Relaxed structures: Cmcm YGe(010) on R3m BaTiO3(11-20)

4 cells of YGe(010) on 3 of BaTiO3(11-20), with [001] along [1-10-1]; the film is strained by +1.5% and −0.7% in the plane and +0.1% along its normal. The learned potential PET-MAD placed the film on the substrate, for up to three pairs of terminations. DFT then relaxed up to 6 Å on each side of the interface, with the rest of the substrate held and the rest of the film rigid, and the same atoms of each slab alone.

The interface (21 Ba, 24 Ge, 63 O, 21 Ti and 24 Y atoms), relaxed in r2SCAN+rVV10:
153
Lattice="4.0016 0 0 0.046 16.9934 0 0 0 50.4" pbc="T T F"
O 1.975 4.232 7.635
O 1.99 9.896 7.635
O 2.006 15.561 7.635
Ba 3.998 5.642 8.667
Ba 4.013 11.307 8.667
Ba 4.028 16.971 8.667
O 3.96 2.667 8.81
O 3.976 8.331 8.81
O 3.991 13.996 8.81
Ti 2.004 3.031 8.89
Ti 2.02 8.695 8.89
Ti 2.035 14.36 8.89
O 1.957 1.244 10.151
O 1.973 6.909 10.151
O 1.988 12.573 10.151
O 1.97 4.158 10.302
O 1.986 9.822 10.302
O 2.001 15.487 10.302
Ti 2.058 0.079 11.609
O 3.941 5.612 11.612
Ti 2.073 5.744 11.609
O 3.956 11.277 11.612
Ti 2.089 11.408 11.609
O 3.971 16.941 11.612
Ba 4.006 2.823 11.665
Ba 4.021 8.488 11.665
Ba 4.037 14.152 11.665
O 1.961 1.338 13.03
O 1.977 7.002 13.03
O 1.992 12.666 13.03
O 1.969 4.17 13.065
O 1.984 9.834 13.065
O 2 15.499 13.065
O 3.941 2.771 14.461
Ti 2.047 2.886 14.461
Ba 4.014 5.661 14.461
O 3.957 8.436 14.461
Ti 2.062 8.551 14.461
Ba 4.03 11.325 14.461
O 3.972 14.1 14.461
Ti 2.077 14.215 14.461
Ba 4.045 16.99 14.461
O 1.961 1.338 15.892
O 1.969 4.17 15.857
O 1.977 7.002 15.892
O 1.984 9.834 15.857
O 1.992 12.666 15.892
O 2 15.499 15.857
Ti 2.039 0.054 17.288
Ba 4.007 2.829 17.288
O 3.949 5.604 17.288
Ti 2.054 5.718 17.288
Ba 4.022 8.493 17.288
O 3.964 11.268 17.288
Ti 2.07 11.383 17.288
Ba 4.037 14.157 17.288
O 3.979 16.933 17.288
O 1.961 1.338 18.684
O 1.969 4.17 18.719
O 1.977 7.002 18.684
O 1.984 9.834 18.719
O 1.992 12.666 18.684
O 2 15.499 18.719
O 3.941 2.771 20.115
Ti 2.047 2.886 20.115
Ba 4.014 5.661 20.115
O 3.957 8.436 20.115
Ti 2.062 8.551 20.115
Ba 4.03 11.325 20.115
O 3.972 14.1 20.115
Ti 2.077 14.215 20.115
Ba 4.045 16.99 20.115
O 1.972 4.172 21.524
O 1.985 9.863 21.528
O 1.998 15.532 21.524
O 1.967 1.352 21.598
O 1.98 7.027 21.607
O 1.992 12.687 21.588
Ba 0.009 2.813 22.86
Ti 2.059 11.288 22.927
Ba 4.035 14.085 22.875
Ti 2.093 16.984 22.897
O 3.947 5.599 23.01
Ti 2.058 5.743 22.985
Ba 0.023 8.46 22.982
O 3.957 11.258 22.975
O 3.968 16.911 22.968
O 1.959 9.806 24.348
O 1.998 15.454 24.312
O 1.958 4.186 24.399
O 1.923 1.163 24.478
O 1.969 6.938 24.462
O 1.968 12.596 24.456
Ti 2.067 2.769 25.532
O 3.916 2.616 25.563
Ti 2.086 14.192 25.581
O 3.952 14.003 25.696
O 3.922 8.387 25.827
Ti 2.111 8.602 25.838
Ba 4.017 11.276 25.757
Ba 0.023 5.539 25.857
Ba 4.027 16.856 25.876
O 1.989 10.021 27.1
O 1.956 15.349 27.061
O 1.881 3.352 27.241
Y 1.961 10.654 29.149
Y 1.966 15.111 29.146
Y 1.926 2.56 29.187
Y 1.941 6.661 29.36
Ge 3.963 12.893 29.732
Ge 3.925 0.322 29.778
Ge 3.933 4.594 29.939
Ge 3.952 8.683 29.967
Ge 1.925 0.247 31.584
Ge 1.961 12.958 31.559
Ge 1.935 4.511 31.68
Ge 1.95 8.743 31.707
Y 3.931 2.363 32.234
Y 3.956 10.876 32.237
Y 3.967 15.095 32.176
Y 3.944 6.625 32.296
Y 1.926 0.241 34.603
Y 1.938 4.489 34.603
Y 1.949 8.738 34.603
Y 1.961 12.986 34.603
Ge 3.933 2.365 35.178
Ge 3.944 6.614 35.178
Ge 3.956 10.862 35.178
Ge 3.967 15.11 35.178
Ge 1.932 2.365 36.988
Ge 1.944 6.614 36.988
Ge 1.955 10.862 36.988
Ge 1.966 15.11 36.988
Y 3.927 0.241 37.563
Y 3.938 4.489 37.563
Y 3.95 8.738 37.563
Y 3.962 12.986 37.563
Y 1.929 2.366 39.942
Y 1.94 6.614 39.942
Y 1.951 10.862 39.942
Y 1.963 15.111 39.942
Ge 3.923 0.243 40.52
Ge 3.934 4.491 40.52
Ge 3.946 8.739 40.52
Ge 3.957 12.988 40.52
Ge 1.918 0.245 42.383
Ge 1.929 4.493 42.383
Ge 1.941 8.741 42.383
Ge 1.952 12.99 42.383
Y 3.924 2.37 42.812
Y 3.936 6.618 42.812
Y 3.947 10.867 42.812
Y 3.959 15.115 42.812

The strained slab of Cmcm YGe(010) alone (24 Ge and 24 Y atoms), relaxed in r2SCAN+rVV10:
48
Lattice="4.0016 0 0 0.046 16.9934 0 0 0 26.88" pbc="T T F"
Y 1.947 2.293 6.712
Y 1.958 6.541 6.712
Y 1.97 10.789 6.712
Y 1.981 15.038 6.712
Ge 3.941 0.169 7.098
Ge 3.953 4.417 7.098
Ge 3.964 8.665 7.098
Ge 3.976 12.914 7.098
Ge 1.941 0.167 9.031
Ge 1.953 4.416 9.031
Ge 1.964 8.664 9.031
Ge 1.976 12.912 9.031
Y 3.948 2.292 9.568
Y 3.959 6.54 9.568
Y 3.971 10.789 9.568
Y 3.982 15.037 9.568
Y 1.943 0.167 11.96
Y 1.954 4.415 11.96
Y 1.966 8.663 11.96
Y 1.977 12.912 11.96
Ge 3.949 2.291 12.535
Ge 3.961 6.539 12.535
Ge 3.972 10.787 12.535
Ge 3.984 15.036 12.535
Ge 1.948 2.291 14.344
Ge 1.96 6.539 14.344
Ge 1.971 10.787 14.344
Ge 1.983 15.036 14.344
Y 3.943 0.167 14.92
Y 3.955 4.415 14.92
Y 3.966 8.663 14.92
Y 3.978 12.912 14.92
Y 1.945 2.291 17.299
Y 1.956 6.54 17.299
Y 1.968 10.788 17.299
Y 1.979 15.036 17.299
Ge 3.939 0.168 17.876
Ge 3.951 4.417 17.876
Ge 3.962 8.665 17.876
Ge 3.974 12.913 17.876
Ge 1.934 0.17 19.739
Ge 1.946 4.418 19.739
Ge 1.957 8.667 19.739
Ge 1.969 12.915 19.739
Y 3.941 2.296 20.169
Y 3.952 6.544 20.169
Y 3.964 10.792 20.169
Y 3.975 15.041 20.169

The interface (21 Ba, 24 Ge, 63 O, 21 Ti and 24 Y atoms), relaxed in r2SCAN+rVV10:
153
Lattice="4.0016 0 0 0.046 16.9934 0 0 0 50.4" pbc="T T F"
O 1.975 4.232 7.341
O 1.99 9.896 7.341
O 2.006 15.561 7.341
Ba 3.998 5.642 8.373
Ba 4.013 11.307 8.373
Ba 4.028 16.971 8.373
O 3.96 2.667 8.516
O 3.976 8.331 8.516
O 3.991 13.996 8.516
Ti 2.004 3.031 8.596
Ti 2.02 8.695 8.596
Ti 2.035 14.36 8.596
O 1.957 1.244 9.857
O 1.973 6.909 9.857
O 1.988 12.573 9.857
O 1.97 4.158 10.007
O 1.986 9.822 10.007
O 2.001 15.487 10.007
Ti 2.058 0.079 11.314
O 3.941 5.612 11.318
Ti 2.073 5.744 11.314
O 3.956 11.277 11.318
Ti 2.089 11.408 11.314
O 3.971 16.941 11.318
Ba 4.006 2.823 11.371
Ba 4.021 8.488 11.371
Ba 4.037 14.152 11.371
O 1.961 1.338 12.736
O 1.977 7.002 12.736
O 1.992 12.666 12.736
O 1.969 4.17 12.771
O 1.984 9.834 12.771
O 2 15.499 12.771
O 3.941 2.771 14.167
Ti 2.047 2.886 14.167
Ba 4.014 5.661 14.167
O 3.957 8.436 14.167
Ti 2.062 8.551 14.167
Ba 4.03 11.325 14.167
O 3.972 14.1 14.167
Ti 2.077 14.215 14.167
Ba 4.045 16.99 14.167
O 1.961 1.338 15.598
O 1.969 4.17 15.562
O 1.977 7.002 15.598
O 1.984 9.834 15.562
O 1.992 12.666 15.598
O 2 15.499 15.562
Ti 2.039 0.054 16.993
Ba 4.007 2.829 16.993
O 3.949 5.604 16.993
Ti 2.054 5.718 16.993
Ba 4.022 8.493 16.993
O 3.964 11.268 16.993
Ti 2.07 11.383 16.993
Ba 4.037 14.157 16.993
O 3.979 16.933 16.993
O 1.961 1.338 18.389
O 1.969 4.17 18.424
O 1.977 7.002 18.389
O 1.984 9.834 18.424
O 1.992 12.666 18.389
O 2 15.499 18.424
O 3.941 2.771 19.82
Ti 2.047 2.886 19.82
Ba 4.014 5.661 19.82
O 3.957 8.436 19.82
Ti 2.062 8.551 19.82
Ba 4.03 11.325 19.82
O 3.972 14.1 19.82
Ti 2.077 14.215 19.82
Ba 4.045 16.99 19.82
O 1.972 4.189 21.224
O 1.996 15.518 21.209
O 1.961 1.363 21.275
O 1.976 7.007 21.251
O 1.982 9.831 21.253
O 1.985 12.675 21.323
Ti 2.061 0.024 22.623
Ba 0.014 2.804 22.592
O 3.932 5.608 22.625
Ti 2.101 5.67 22.593
Ba 0.028 8.485 22.631
Ba 4.035 14.113 22.625
O 3.962 16.928 22.636
Ti 2.068 11.341 22.728
O 3.939 11.269 22.71
O 1.958 4.224 24.035
O 1.969 7.006 24.026
O 1.993 15.488 24.006
O 1.937 1.243 24.106
O 1.951 9.928 24.206
O 1.962 12.613 24.197
Ti 2.059 2.883 25.247
O 3.927 2.675 25.27
Ti 2.088 8.268 25.34
O 3.93 8.479 25.373
O 3.94 14.06 25.401
Ti 2.093 14.305 25.379
Ba 4.001 11.257 25.529
Ba 4.032 16.967 25.58
Ba 4.015 5.534 25.892
O 1.983 15.56 26.717
O 1.928 3.717 26.834
O 1.951 7.177 26.802
Ge 3.931 0.93 28.912
Y 1.937 3.195 28.916
Y 1.951 7.387 28.942
Ge 3.958 9.589 28.914
Ge 3.969 13.551 28.945
Y 1.975 15.751 28.871
Ge 3.947 5.316 29.18
Y 1.963 11.564 29.363
Y 3.935 0.965 31.731
Y 3.958 9.423 31.763
Y 3.97 13.732 31.776
Y 3.946 5.206 31.877
Ge 1.94 3.069 32.449
Ge 1.975 15.845 32.435
Ge 1.951 7.333 32.453
Ge 1.963 11.576 32.458
Ge 3.941 3.083 34.22
Ge 3.952 7.331 34.22
Ge 3.964 11.579 34.22
Ge 3.975 15.828 34.22
Y 1.934 0.959 34.795
Y 1.946 5.207 34.795
Y 1.957 9.455 34.795
Y 1.969 13.704 34.795
Y 3.941 3.083 37.18
Y 3.952 7.331 37.18
Y 3.964 11.579 37.18
Y 3.975 15.828 37.18
Ge 1.934 0.959 37.755
Ge 1.946 5.207 37.755
Ge 1.957 9.455 37.755
Ge 1.969 13.704 37.755
Ge 3.934 0.958 39.522
Ge 3.946 5.206 39.522
Ge 3.957 9.454 39.522
Ge 3.969 13.703 39.522
Y 1.939 3.08 40.143
Y 1.951 7.328 40.143
Y 1.962 11.577 40.143
Y 1.974 15.825 40.143
Y 3.928 0.957 42.734
Y 3.94 5.205 42.734
Y 3.951 9.454 42.734
Y 3.963 13.702 42.734
Ge 1.933 3.081 42.957
Ge 1.945 7.329 42.957
Ge 1.956 11.578 42.957
Ge 1.968 15.826 42.957

The strained slab of Cmcm YGe(010) alone (24 Ge and 24 Y atoms), relaxed in r2SCAN+rVV10:
48
Lattice="4.0016 0 0 0.046 16.9934 0 0 0 28" pbc="T T F"
Ge 3.948 0.928 7.024
Ge 3.959 5.176 7.023
Ge 3.971 9.424 7.024
Ge 3.982 13.673 7.024
Y 1.953 3.052 7.222
Y 1.965 7.3 7.222
Y 1.976 11.549 7.223
Y 1.988 15.797 7.222
Y 3.95 0.927 9.826
Y 3.962 5.176 9.826
Y 3.973 9.424 9.826
Y 3.985 13.673 9.826
Ge 1.955 3.052 10.453
Ge 1.967 7.3 10.453
Ge 1.978 11.548 10.453
Ge 1.99 15.797 10.453
Ge 3.956 3.052 12.235
Ge 3.968 7.3 12.235
Ge 3.979 11.549 12.235
Ge 3.991 15.797 12.235
Y 1.95 0.928 12.81
Y 1.961 5.176 12.81
Y 1.973 9.425 12.81
Y 1.984 13.673 12.81
Y 3.956 3.052 15.196
Y 3.968 7.3 15.196
Y 3.979 11.549 15.196
Y 3.991 15.797 15.196
Ge 1.95 0.928 15.771
Ge 1.961 5.176 15.771
Ge 1.973 9.425 15.771
Ge 1.984 13.673 15.771
Ge 3.95 0.927 17.537
Ge 3.961 5.176 17.537
Ge 3.973 9.424 17.537
Ge 3.984 13.672 17.537
Y 1.954 3.05 18.158
Y 1.966 7.298 18.158
Y 1.978 11.546 18.158
Y 1.989 15.795 18.158
Y 3.943 0.926 20.75
Y 3.955 5.175 20.75
Y 3.966 9.423 20.75
Y 3.978 13.672 20.75
Ge 1.949 3.05 20.973
Ge 1.96 7.299 20.973
Ge 1.972 11.547 20.973
Ge 1.983 15.795 20.973
